Relaxed structures from a DFT study of these cases:
- the reaction Hf* + Cl* + CH3OH(g) → Hf(OCH3)* + HCl(g) at a top Hf atom (originally bonded to 4 O and 3 Cl) on chlorinated monoclinic HfO2(-111), with 9.2 Cl per nm²
- the reaction Hf(OCH3)* + 3 Cl* → Hf vacancy + HfCl3(OCH3)(g) at a top Hf atom (originally bonded to 4 O and 3 Cl) on chlorinated monoclinic HfO2(-111), with 9.2 Cl per nm²
- the reaction Hf* + 4 Cl* → Hf vacancy + HfCl4(g) at a top Hf atom (originally bonded to 4 O and 3 Cl) on chlorinated monoclinic HfO2(-111), with 9.2 Cl per nm²
- the reaction Hf* + 4 Cl* + CH3OH(g) → Hf vacancy + HfCl3(OCH3)(g) + HCl(g) at a top Hf atom (originally bonded to 4 O and 3 Cl) on chlorinated monoclinic HfO2(-111), with 9.2 Cl per nm²
- a top Hf atom (originally bonded to 4 O and 3 Cl) carrying 1 OCH3 (the surface has 1 Cl fewer) on chlorinated monoclinic HfO2(-111), with 9.2 Cl per nm²

They can include metastable forms and reference structures, such as a clean host or a free molecule. Learned potentials proposed many of the starting structures, and made any amorphous part.

A slab (1 C, 23 Cl, 3 H, 36 Hf and 61 O atoms), relaxed in r2SCAN+rVV10 with the first 42 atoms held:
124
Lattice="11.8704 0 0 -4.9449 11.0328 0 0 0 30" pbc="T T F"
Cl 4.511 2.11 6
Cl -1.092 5.788 6.001
Cl 5.171 9.465 6
Cl -0.351 2.509 6.469
Cl 5.913 6.187 6.468
Cl 0.31 9.863 6.469
Cl 7.944 3.608 6.684
Cl 2.34 7.286 6.684
Cl -3.265 10.963 6.684
Cl 7.888 0.628 6.99
Cl 2.283 4.305 6.99
Cl -3.322 7.982 6.99
O 10.39 0.469 8.192
Hf 9.594 2.335 8.177
O 4.785 4.146 8.191
Hf 3.989 6.012 8.177
O -0.821 7.824 8.192
Hf -1.616 9.69 8.177
Hf 3.752 2.41 8.281
Hf -1.853 6.087 8.281
Hf 4.413 9.765 8.281
O 4.139 0.48 8.472
O -1.466 4.158 8.473
O 4.799 7.835 8.473
Hf 6.124 0.074 8.667
Hf 0.519 3.752 8.666
Hf 6.784 7.429 8.666
O 1.78 2.051 8.759
O 8.045 5.729 8.76
O 2.44 9.406 8.759
Hf 0.452 0.42 8.874
Hf 6.717 4.098 8.874
Hf 1.112 7.775 8.874
O 5.896 2.092 9.122
O 0.29 5.77 9.121
O 6.556 9.447 9.121
O -0.585 2.196 9.509
O 5.681 5.873 9.509
O 0.076 9.551 9.509
O 8.383 2.891 9.671
O 2.777 6.569 9.671
O -2.828 10.246 9.671
O 3.76 2.924 10.39
O -1.843 6.596 10.39
O 4.42 10.278 10.389
O 6.62 0.191 10.749
O 1.021 3.871 10.75
O 7.287 7.547 10.743
O 0.229 0.288 10.99
O 6.493 3.964 10.984
O 0.888 7.644 10.984
Hf 5.435 2.033 11.284
Hf -0.163 5.711 11.285
Hf 6.099 9.38 11.278
O 4.85 7.763 11.434
O 4.186 0.409 11.456
O -1.411 4.085 11.452
Hf -0.271 2.316 11.624
Hf 5.992 5.99 11.618
Hf 0.38 9.67 11.62
Hf 8.53 3.473 11.664
Hf 2.921 7.158 11.667
Hf -2.689 10.83 11.679
O 9.677 1.683 11.833
O 4.068 5.371 11.83
O -1.546 9.047 11.828
Hf 8.422 0.06 11.977
Hf 2.825 3.745 11.984
Hf -2.784 7.418 11.983
O 1.758 1.825 12.299
O 8.027 5.49 12.283
O 2.403 9.179 12.294
O 7.238 1.91 12.514
O 1.644 5.596 12.523
O -3.989 9.259 12.524
O 4.498 2.841 12.886
O -1.101 6.53 12.882
O 5.143 10.163 12.892
O -0.115 2.916 13.641
O 6.151 6.594 13.615
O 0.516 10.252 13.647
O 8.849 3.579 13.746
O 3.266 7.293 13.751
O -2.395 10.932 13.762
O 7.973 0.001 14.132
O -3.237 7.341 14.132
O 2.391 3.696 14.155
Hf 1.548 1.681 14.413
Hf 7.822 5.354 14.394
Hf 2.194 9.041 14.414
O 0.195 0.085 14.514
O 6.478 3.743 14.517
O 0.878 7.416 14.504
Hf 7.738 2.02 14.57
Hf 2.168 5.717 14.583
Hf -3.559 9.353 14.593
O 9.722 1.614 14.812
O 4.155 5.328 14.821
O -1.543 8.967 14.826
Hf 4.503 3.382 14.989
Hf -1.102 7.048 14.977
Hf 5.16 10.696 14.97
O 3.452 1.628 15.135
Hf -1.349 3.437 15.134
O -2.13 5.303 15.099
Hf 4.957 7.193 15.12
Hf -0.729 10.784 15.128
O 4.067 9.004 15.205
O 6.55 8.835 15.702
Cl 5.985 1.444 16.242
Cl 0.392 5.16 16.255
Cl 0.325 2.188 16.615
Cl 6.628 5.943 16.575
Cl 0.933 9.502 16.611
Cl 8.577 3.278 16.802
Cl 3.02 6.918 16.822
Cl -2.688 10.581 16.806
C 6.623 8.84 17.183
Cl 9.392 0.035 17.275
Cl 3.846 3.672 17.301
Cl -1.85 7.312 17.29
H 7.462 8.226 17.496
H 6.737 9.862 17.526
H 5.684 8.452 17.583

A slab (1 C, 23 Cl, 3 H, 36 Hf and 61 O atoms), relaxed in r2SCAN+rVV10 with the first 42 atoms held:
124
Lattice="11.8704 0 0 -4.9449 11.0328 0 0 0 30" pbc="T T F"
Cl 4.511 2.11 6
Cl -1.092 5.788 6.001
Cl 5.171 9.465 6
Cl -0.351 2.509 6.469
Cl 5.913 6.187 6.468
Cl 0.31 9.863 6.469
Cl 7.944 3.608 6.684
Cl 2.34 7.286 6.684
Cl -3.265 10.963 6.684
Cl 7.888 0.628 6.99
Cl 2.283 4.305 6.99
Cl -3.322 7.982 6.99
O 10.39 0.469 8.192
Hf 9.594 2.335 8.177
O 4.785 4.146 8.191
Hf 3.989 6.012 8.177
O -0.821 7.824 8.192
Hf -1.616 9.69 8.177
Hf 3.752 2.41 8.281
Hf -1.853 6.087 8.281
Hf 4.413 9.765 8.281
O 4.139 0.48 8.472
O -1.466 4.158 8.473
O 4.799 7.835 8.473
Hf 6.124 0.074 8.667
Hf 0.519 3.752 8.666
Hf 6.784 7.429 8.666
O 1.78 2.051 8.759
O 8.045 5.729 8.76
O 2.44 9.406 8.759
Hf 0.452 0.42 8.874
Hf 6.717 4.098 8.874
Hf 1.112 7.775 8.874
O 5.896 2.092 9.122
O 0.29 5.77 9.121
O 6.556 9.447 9.121
O -0.585 2.196 9.509
O 5.681 5.873 9.509
O 0.076 9.551 9.509
O 8.383 2.891 9.671
O 2.777 6.569 9.671
O -2.828 10.246 9.671
O 3.758 2.918 10.388
O -1.845 6.598 10.392
O 4.422 10.283 10.388
O 6.623 0.19 10.748
O 1.019 3.867 10.747
O 7.288 7.548 10.745
O 0.23 0.29 10.985
O 6.493 3.963 10.985
O 0.891 7.645 10.987
Hf 5.439 2.028 11.28
Hf -0.166 5.711 11.282
Hf 6.098 9.387 11.286
O 4.849 7.767 11.429
O 4.19 0.406 11.452
O -1.413 4.089 11.452
Hf -0.275 2.315 11.621
Hf 5.996 5.989 11.612
Hf 0.386 9.669 11.626
Hf 8.525 3.489 11.677
Hf 2.928 7.157 11.666
Hf -2.684 10.828 11.669
O 9.671 1.697 11.841
O 4.067 5.365 11.827
O -1.54 9.044 11.834
Hf 8.433 0.063 11.98
Hf 2.824 3.738 11.979
Hf -2.791 7.411 11.987
O 1.75 1.819 12.302
O 8.016 5.498 12.304
O 2.419 9.178 12.296
O 7.235 1.908 12.517
O 1.634 5.584 12.516
O -3.973 9.268 12.522
O 4.491 2.83 12.883
O -1.103 6.523 12.887
O 5.161 10.204 12.886
O -0.13 2.904 13.646
O 6.139 6.61 13.594
O 0.542 10.261 13.646
O 3.25 7.263 13.744
O 8.837 3.588 13.761
O -2.366 10.944 13.759
O -3.233 7.366 14.145
O 3.044 11.031 14.148
O 2.371 3.678 14.151
Hf 1.544 1.679 14.417
Hf 2.231 9.03 14.412
O 0.204 0.055 14.529
O 6.459 3.73 14.515
Hf 7.775 5.379 14.463
O 0.879 7.418 14.505
Hf 7.726 2.026 14.562
Hf 2.137 5.709 14.559
Hf -3.479 9.379 14.581
O 4.117 5.295 14.807
O -1.493 8.979 14.819
O 9.703 1.632 14.857
Hf 4.497 3.363 14.978
Hf -1.099 7.048 14.975
Hf 5.155 10.724 15.004
O 3.452 1.631 15.145
Hf -1.362 3.455 15.127
O -2.149 5.32 15.116
Hf 4.963 7.095 15.136
O 4.15 8.972 15.119
Hf -0.69 10.798 15.139
O 6.557 6.011 16.067
Cl 5.994 1.442 16.256
Cl 0.385 5.155 16.255
Cl 6.664 8.814 16.306
Cl 0.31 2.182 16.611
Cl 0.98 9.505 16.605
Cl 8.527 3.341 16.794
Cl 3.024 6.925 16.822
Cl -2.611 10.611 16.825
Cl 3.913 3.697 17.315
Cl -1.814 7.339 17.294
Cl 4.436 11.023 17.304
C 6.672 5.912 17.509
H 6.427 4.898 17.814
H 7.683 6.18 17.809
H 5.958 6.596 17.973

A slab (1 C, 23 Cl, 3 H, 36 Hf and 61 O atoms), relaxed in r2SCAN+rVV10 with the first 42 atoms held:
124
Lattice="11.8704 0 0 -4.9449 11.0328 0 0 0 30" pbc="T T F"
Cl 4.511 2.11 6
Cl -1.092 5.788 6.001
Cl 5.171 9.465 6
Cl -0.351 2.509 6.469
Cl 5.913 6.187 6.468
Cl 0.31 9.863 6.469
Cl 7.944 3.608 6.684
Cl 2.34 7.286 6.684
Cl -3.265 10.963 6.684
Cl 7.888 0.628 6.99
Cl 2.283 4.305 6.99
Cl -3.322 7.982 6.99
O 10.39 0.469 8.192
Hf 9.594 2.335 8.177
O 4.785 4.146 8.191
Hf 3.989 6.012 8.177
O -0.821 7.824 8.192
Hf -1.616 9.69 8.177
Hf 3.752 2.41 8.281
Hf -1.853 6.087 8.281
Hf 4.413 9.765 8.281
O 4.139 0.48 8.472
O -1.466 4.158 8.473
O 4.799 7.835 8.473
Hf 6.124 0.074 8.667
Hf 0.519 3.752 8.666
Hf 6.784 7.429 8.666
O 1.78 2.051 8.759
O 8.045 5.729 8.76
O 2.44 9.406 8.759
Hf 0.452 0.42 8.874
Hf 6.717 4.098 8.874
Hf 1.112 7.775 8.874
O 5.896 2.092 9.122
O 0.29 5.77 9.121
O 6.556 9.447 9.121
O -0.585 2.196 9.509
O 5.681 5.873 9.509
O 0.076 9.551 9.509
O 8.383 2.891 9.671
O 2.777 6.569 9.671
O -2.828 10.246 9.671
O 3.759 2.919 10.388
O -1.845 6.598 10.392
O 4.422 10.283 10.388
O 6.623 0.19 10.748
O 1.019 3.867 10.747
O 7.288 7.548 10.745
O 0.23 0.29 10.985
O 6.494 3.963 10.985
O 0.891 7.645 10.987
Hf 5.439 2.028 11.28
Hf -0.166 5.712 11.282
Hf 6.099 9.387 11.286
O 4.849 7.767 11.429
O 4.19 0.407 11.452
O -1.412 4.089 11.453
Hf -0.275 2.315 11.621
Hf 5.996 5.989 11.612
Hf 0.386 9.669 11.626
Hf 8.526 3.489 11.677
Hf 2.928 7.157 11.665
Hf -2.683 10.828 11.669
O 9.672 1.697 11.842
O 4.067 5.365 11.828
O -1.54 9.044 11.834
Hf 8.433 0.063 11.979
Hf 2.823 3.738 11.979
Hf -2.791 7.411 11.986
O 1.75 1.819 12.302
O 8.016 5.498 12.305
O 2.419 9.178 12.295
O 7.235 1.908 12.517
O 1.634 5.583 12.516
O -3.974 9.267 12.522
O 4.491 2.831 12.882
O -1.102 6.524 12.886
O 5.162 10.204 12.885
O -0.131 2.904 13.646
O 6.139 6.61 13.594
O 0.543 10.262 13.645
O 3.251 7.263 13.744
O 8.837 3.588 13.761
O -2.366 10.944 13.759
O 7.989 -0.001 14.148
O -3.233 7.365 14.146
O 2.371 3.678 14.151
Hf 1.545 1.678 14.417
Hf 2.232 9.031 14.411
O 0.204 0.055 14.528
O 6.459 3.73 14.514
Hf 7.777 5.379 14.463
O 0.881 7.418 14.507
Hf 7.726 2.026 14.562
Hf 2.139 5.709 14.56
Hf -3.478 9.378 14.581
O 4.119 5.294 14.805
O -1.492 8.978 14.818
O 9.703 1.632 14.859
Hf 4.498 3.363 14.977
Hf -1.096 7.048 14.975
Hf 5.155 10.724 15.004
O 3.453 1.63 15.143
Hf -1.362 3.454 15.127
O -2.147 5.32 15.115
Hf 4.965 7.095 15.135
O 4.15 8.973 15.119
Hf -0.689 10.798 15.138
O 6.557 6.012 16.068
Cl 5.994 1.442 16.257
Cl 0.387 5.156 16.256
Cl 6.664 8.814 16.305
Cl 0.31 2.181 16.611
Cl 0.98 9.505 16.605
Cl 8.525 3.344 16.793
Cl 3.029 6.925 16.823
Cl -2.611 10.61 16.824
Cl 3.906 3.691 17.313
Cl -1.816 7.34 17.292
Cl 4.437 11.022 17.305
C 6.683 5.909 17.509
H 6.382 4.912 17.82
H 7.712 6.119 17.796
H 6.018 6.637 17.979

A slab (1 C, 23 Cl, 3 H, 36 Hf and 61 O atoms), relaxed in r2SCAN+rVV10 with the first 42 atoms held:
124
Lattice="11.8704 0 0 -4.9449 11.0328 0 0 0 30" pbc="T T F"
Cl 4.511 2.11 6
Cl -1.092 5.788 6.001
Cl 5.171 9.465 6
Cl -0.351 2.509 6.469
Cl 5.913 6.187 6.468
Cl 0.31 9.863 6.469
Cl 7.944 3.608 6.684
Cl 2.34 7.286 6.684
Cl -3.265 10.963 6.684
Cl 7.888 0.628 6.99
Cl 2.283 4.305 6.99
Cl -3.322 7.982 6.99
O 10.39 0.469 8.192
Hf 9.594 2.335 8.177
O 4.785 4.146 8.191
Hf 3.989 6.012 8.177
O -0.821 7.824 8.192
Hf -1.616 9.69 8.177
Hf 3.752 2.41 8.281
Hf -1.853 6.087 8.281
Hf 4.413 9.765 8.281
O 4.139 0.48 8.472
O -1.466 4.158 8.473
O 4.799 7.835 8.473
Hf 6.124 0.074 8.667
Hf 0.519 3.752 8.666
Hf 6.784 7.429 8.666
O 1.78 2.051 8.759
O 8.045 5.729 8.76
O 2.44 9.406 8.759
Hf 0.452 0.42 8.874
Hf 6.717 4.098 8.874
Hf 1.112 7.775 8.874
O 5.896 2.092 9.122
O 0.29 5.77 9.121
O 6.556 9.447 9.121
O -0.585 2.196 9.509
O 5.681 5.873 9.509
O 0.076 9.551 9.509
O 8.383 2.891 9.671
O 2.777 6.569 9.671
O -2.828 10.246 9.671
O 3.756 2.918 10.39
O -1.843 6.597 10.39
O 4.424 10.28 10.393
O 6.624 0.196 10.745
O 1.019 3.866 10.749
O 7.289 7.545 10.749
O 0.227 0.287 10.988
O 6.498 3.965 10.988
O 0.885 7.645 10.984
Hf 5.436 2.034 11.277
Hf -0.158 5.709 11.287
Hf 6.099 9.382 11.288
O 4.854 7.764 11.439
O 4.19 0.409 11.451
O -1.412 4.085 11.452
Hf -0.272 2.314 11.623
Hf 5.99 5.996 11.629
Hf 0.385 9.673 11.62
Hf 8.53 3.473 11.669
Hf 2.919 7.153 11.659
Hf -2.684 10.833 11.667
O 9.675 1.685 11.838
O 4.068 5.367 11.794
O -1.54 9.047 11.833
Hf 8.427 0.058 11.981
Hf 2.818 3.753 11.986
Hf -2.779 7.414 11.979
O 1.752 1.818 12.299
O 8.026 5.491 12.303
O 2.409 9.185 12.281
O 7.239 1.904 12.522
O 1.643 5.592 12.512
O -3.972 9.266 12.52
O 4.493 2.839 12.881
O -1.106 6.518 12.885
O 5.144 10.168 12.903
O -0.132 2.898 13.647
O 6.156 6.597 13.64
O 0.536 10.265 13.645
O 3.254 7.291 13.718
O 8.852 3.58 13.757
O -2.365 10.941 13.755
O 2.354 3.675 14.148
O -3.225 7.356 14.149
O 3.038 11.029 14.154
Hf 1.546 1.681 14.413
Hf 7.812 5.359 14.41
Hf 2.212 9.023 14.396
O 0.2 0.055 14.522
O 6.487 3.73 14.505
O 0.872 7.415 14.503
Hf 7.736 2.021 14.574
O 4.159 5.273 14.646
Hf 2.161 5.71 14.61
Hf -3.479 9.378 14.569
O 9.717 1.616 14.839
O -1.491 8.979 14.821
Hf 4.506 3.366 14.953
Hf -1.099 7.046 14.982
Hf 5.148 10.711 15.001
O 3.463 1.628 15.122
Hf -1.35 3.441 15.144
O -2.137 5.305 15.118
Hf 4.873 7.108 15.138
Hf -0.694 10.798 15.138
O 4.08 8.98 15.218
Cl 5.975 1.481 16.281
Cl 0.397 5.179 16.292
O 3.058 6.775 16.251
Cl 6.645 8.798 16.252
Cl 0.326 2.188 16.612
Cl 6.51 5.821 16.618
Cl 1.012 9.514 16.604
Cl 8.585 3.272 16.819
Cl -2.619 10.613 16.819
Cl 3.687 3.769 17.221
Cl -1.817 7.342 17.291
Cl 4.497 11.032 17.326
C 2.884 7.078 17.641
H 3.295 8.07 17.849
H 1.822 7.079 17.888
H 3.394 6.32 18.236

A slab (1 C, 23 Cl, 3 H, 36 Hf and 61 O atoms), relaxed in r2SCAN+rVV10 with the first 42 atoms held:
124
Lattice="11.8704 0 0 -4.9449 11.0328 0 0 0 30" pbc="T T F"
Cl 4.511 2.11 6
Cl -1.092 5.788 6.001
Cl 5.171 9.465 6
Cl -0.351 2.509 6.469
Cl 5.913 6.187 6.468
Cl 0.31 9.863 6.469
Cl 7.944 3.608 6.684
Cl 2.34 7.286 6.684
Cl -3.265 10.963 6.684
Cl 7.888 0.628 6.99
Cl 2.283 4.305 6.99
Cl -3.322 7.982 6.99
O 10.39 0.469 8.192
Hf 9.594 2.335 8.177
O 4.785 4.146 8.191
Hf 3.989 6.012 8.177
O -0.821 7.824 8.192
Hf -1.616 9.69 8.177
Hf 3.752 2.41 8.281
Hf -1.853 6.087 8.281
Hf 4.413 9.765 8.281
O 4.139 0.48 8.472
O -1.466 4.158 8.473
O 4.799 7.835 8.473
Hf 6.124 0.074 8.667
Hf 0.519 3.752 8.666
Hf 6.784 7.429 8.666
O 1.78 2.051 8.759
O 8.045 5.729 8.76
O 2.44 9.406 8.759
Hf 0.452 0.42 8.874
Hf 6.717 4.098 8.874
Hf 1.112 7.775 8.874
O 5.896 2.092 9.122
O 0.29 5.77 9.121
O 6.556 9.447 9.121
O -0.585 2.196 9.509
O 5.681 5.873 9.509
O 0.076 9.551 9.509
O 8.383 2.891 9.671
O 2.777 6.569 9.671
O -2.828 10.246 9.671
O 3.76 2.924 10.369
O -1.863 6.611 10.387
O 4.444 10.282 10.42
O 6.637 0.195 10.742
O 1.004 3.865 10.735
O 7.274 7.55 10.764
O 0.234 0.289 10.998
O 6.492 3.965 10.967
O 0.881 7.648 10.999
Hf 5.459 2.008 11.228
Hf -0.181 5.711 11.293
Hf 6.094 9.377 11.319
O 4.198 0.415 11.448
O 4.84 7.751 11.435
O -1.419 4.075 11.462
Hf 5.963 5.975 11.546
Hf -0.272 2.307 11.626
Hf 0.392 9.667 11.63
Hf 8.528 3.451 11.675
Hf 2.897 7.155 11.742
Hf -2.683 10.844 11.68
O 9.678 1.676 11.849
O 4.058 5.361 11.83
O -1.544 9.061 11.83
Hf 2.771 3.782 11.946
Hf 8.42 0.068 12.004
Hf -2.772 7.45 11.989
O 1.761 1.849 12.309
O 7.968 5.498 12.312
O 2.446 9.191 12.278
O 7.242 1.941 12.505
O 1.575 5.585 12.508
O -3.956 9.3 12.553
O 4.503 2.845 12.801
O -1.169 6.483 12.885
O 5.161 10.14 12.967
O -0.159 2.8 13.648
O 0.512 10.179 13.607
O 8.915 3.576 13.779
O 3.078 7.229 13.801
O -2.338 11.03 13.783
Cl 5.797 6.663 13.988
O 8.045 0.018 14.13
O 2.543 3.803 14.076
O -3.209 7.346 14.148
Hf 1.5 1.711 14.434
Hf 7.893 5.339 14.365
Hf 2.179 9.02 14.388
O 6.514 3.872 14.571
O 0.798 7.545 14.644
Hf -3.422 9.394 14.644
O 0.218 0.108 14.668
Hf 7.669 2.014 14.658
Hf 4.583 3.163 14.746
Hf 1.943 5.754 14.684
O -1.464 8.99 14.901
Hf -1.124 6.965 15.035
Hf 5.121 10.668 15.029
O 5.743 1.477 15.064
O 9.74 1.587 15.132
O 0.093 5.131 15.074
Hf -0.666 10.94 15.113
Hf -1.306 3.555 15.15
O 3.311 1.743 15.396
O -2.36 5.289 15.482
O 3.786 9.104 15.629
Cl 6.715 8.645 16.16
Cl 4.026 4.98 16.282
Cl 0.512 2.631 16.649
Cl 1.077 10.016 16.641
Cl 8.169 3.042 16.915
Cl -2.571 10.575 16.876
O 4.801 10.644 17.214
Cl 2.124 7.032 17.25
Cl -1.257 7.244 17.407
Hf 3.665 8.969 17.681
H 11.542 0.204 18.06
H 10.208 1.397 18.149
C 10.472 0.343 18.22
Cl 5.208 7.682 18.837
H 5.258 11.005 19.209
Cl 2.604 9.983 19.505

A slab (1 C, 23 Cl, 3 H, 36 Hf and 61 O atoms), relaxed in r2SCAN+rVV10 with the first 42 atoms held:
124
Lattice="11.8704 0 0 -4.9449 11.0328 0 0 0 30" pbc="T T F"
Cl 4.511 2.11 6
Cl -1.092 5.788 6.001
Cl 5.171 9.465 6
Cl -0.351 2.509 6.469
Cl 5.913 6.187 6.468
Cl 0.31 9.863 6.469
Cl 7.944 3.608 6.684
Cl 2.34 7.286 6.684
Cl -3.265 10.963 6.684
Cl 7.888 0.628 6.99
Cl 2.283 4.305 6.99
Cl -3.322 7.982 6.99
O 10.39 0.469 8.192
Hf 9.594 2.335 8.177
O 4.785 4.146 8.191
Hf 3.989 6.012 8.177
O -0.821 7.824 8.192
Hf -1.616 9.69 8.177
Hf 3.752 2.41 8.281
Hf -1.853 6.087 8.281
Hf 4.413 9.765 8.281
O 4.139 0.48 8.472
O -1.466 4.158 8.473
O 4.799 7.835 8.473
Hf 6.124 0.074 8.667
Hf 0.519 3.752 8.666
Hf 6.784 7.429 8.666
O 1.78 2.051 8.759
O 8.045 5.729 8.76
O 2.44 9.406 8.759
Hf 0.452 0.42 8.874
Hf 6.717 4.098 8.874
Hf 1.112 7.775 8.874
O 5.896 2.092 9.122
O 0.29 5.77 9.121
O 6.556 9.447 9.121
O -0.585 2.196 9.509
O 5.681 5.873 9.509
O 0.076 9.551 9.509
O 8.383 2.891 9.671
O 2.777 6.569 9.671
O -2.828 10.246 9.671
O 3.756 2.928 10.387
O -1.869 6.601 10.384
O 4.446 10.272 10.405
O 6.628 0.197 10.739
O 1.015 3.85 10.744
O 7.271 7.542 10.753
O 0.251 0.301 11.009
O 6.495 3.963 10.967
O 0.874 7.644 10.995
Hf 5.446 2.02 11.254
Hf -0.184 5.702 11.279
Hf 6.11 9.373 11.295
O 4.191 0.412 11.454
O -1.413 4.074 11.473
Hf 5.957 5.967 11.548
O 4.861 7.756 11.475
Hf -0.254 2.316 11.643
Hf 0.386 9.663 11.623
Hf 8.534 3.446 11.673
Hf 2.898 7.169 11.722
Hf -2.678 10.842 11.691
O 9.688 1.673 11.833
O 4.047 5.375 11.786
O -1.556 9.054 11.824
Hf 8.409 0.069 11.971
Hf 2.827 3.765 12
Hf -2.777 7.438 11.985
O 7.948 5.504 12.32
O 2.429 9.204 12.256
O 1.781 1.86 12.38
O 7.262 1.929 12.493
O 1.571 5.573 12.478
O -3.977 9.274 12.545
O 4.527 2.846 12.833
O -1.171 6.494 12.883
O 5.159 10.141 12.94
O 0.477 10.151 13.608
O -0.146 2.765 13.683
O 8.939 3.586 13.769
O 3.045 7.269 13.765
O -2.375 10.961 13.786
Cl 5.661 6.449 14.077
O -3.262 7.322 14.139
O 3.068 11.009 14.091
O 2.736 3.98 14.208
Hf 7.874 5.304 14.375
Hf 2.164 9.034 14.397
Hf 1.44 1.623 14.486
O 6.554 3.787 14.52
Hf 7.652 1.984 14.632
Hf 1.841 5.792 14.582
Hf -3.452 9.349 14.641
O 0.187 0.035 14.655
O 0.756 7.572 14.657
Hf 4.612 3.167 14.898
Hf 5.094 10.642 14.94
O 9.717 1.54 15.025
O 0.032 5.099 15.015
Hf -1.154 6.946 15.043
O -1.513 8.953 14.952
O 5.747 1.422 15.077
Hf -0.676 10.914 15.115
Hf -1.353 3.538 15.181
O 3.286 1.706 15.328
O 9.476 5.305 15.515
O 3.803 9.125 15.644
Cl 6.642 8.524 16.134
Cl 1.025 9.927 16.634
Cl 0.434 2.558 16.676
Cl -2.669 10.587 16.849
Cl 8.329 3.036 16.866
Cl 2.67 6.503 16.878
Cl 4.764 4.075 17.081
Cl -0.985 7.138 17.433
Hf 4.058 8.582 17.63
Cl 5.038 10.881 17.637
Cl 5.496 7.246 18.904
O 2.769 8.982 18.891
H 0.786 8.877 19.378
C 1.717 9.288 19.773
H 1.632 10.372 19.871
H 1.929 8.849 20.749

A molecule (1 C, 3 Cl, 3 H, 1 Hf and 1 O atoms), relaxed in r2SCAN+rVV10:
9
pbc="F F F"
Hf -0.365 -1.225 0.852
Cl 0.296 -3.141 -0.284
Cl -2.664 -1.227 1.188
Cl 0.755 -1.054 2.88
O 0.074 0.256 -0.186
C 0.41 1.378 -0.961
H 0.984 1.062 -1.833
H -0.499 1.882 -1.29
H 1.01 2.068 -0.365
